Relaxed surfaces of PbBi2S4 (Pnma)

Miller indices refer to the conventional cell with roughly a = 11.8 Å, b = 4.0 Å, c = 14.4 Å. A slab's termination, or an adsorbate's site, needn't be the most stable one. Unless it was free, the lattice is the bulk crystal's, which may come from another functional.

A (100) slab (8 Bi, 4 Pb and 16 S atoms), relaxed in r2SCAN:
28
Lattice="4.052 0 0 0 14.7581 0 0 0 26.1163" pbc="T T F"
S 1.013 10.129 7.426
Pb 3.039 12.071 7.463
S 1.013 14.311 8.395
S 3.039 6.179 8.806
Bi 3.039 1.422 9.103
Bi 3.039 8.936 9.208
S 1.013 3.092 9.954
S 3.039 11.618 10.197
Bi 1.013 5.812 10.546
S 1.013 8.573 11.039
Bi 1.013 13.275 10.99
S 3.039 0.528 11.521
S 3.039 4.698 12.581
Pb 1.013 2.667 12.751
Pb 3.039 10.046 13.366
S 1.013 12.077 13.535
S 1.013 7.907 14.595
S 3.039 1.194 15.077
Bi 3.039 5.896 15.127
Bi 3.039 13.191 15.57
S 1.013 4.238 15.919
S 3.039 10.471 16.162
Bi 1.013 1.557 16.909
Bi 1.013 8.801 17.013
S 1.013 13.558 17.31
S 3.039 6.932 17.721
S 3.039 2.75 18.691
Pb 1.013 4.692 18.653
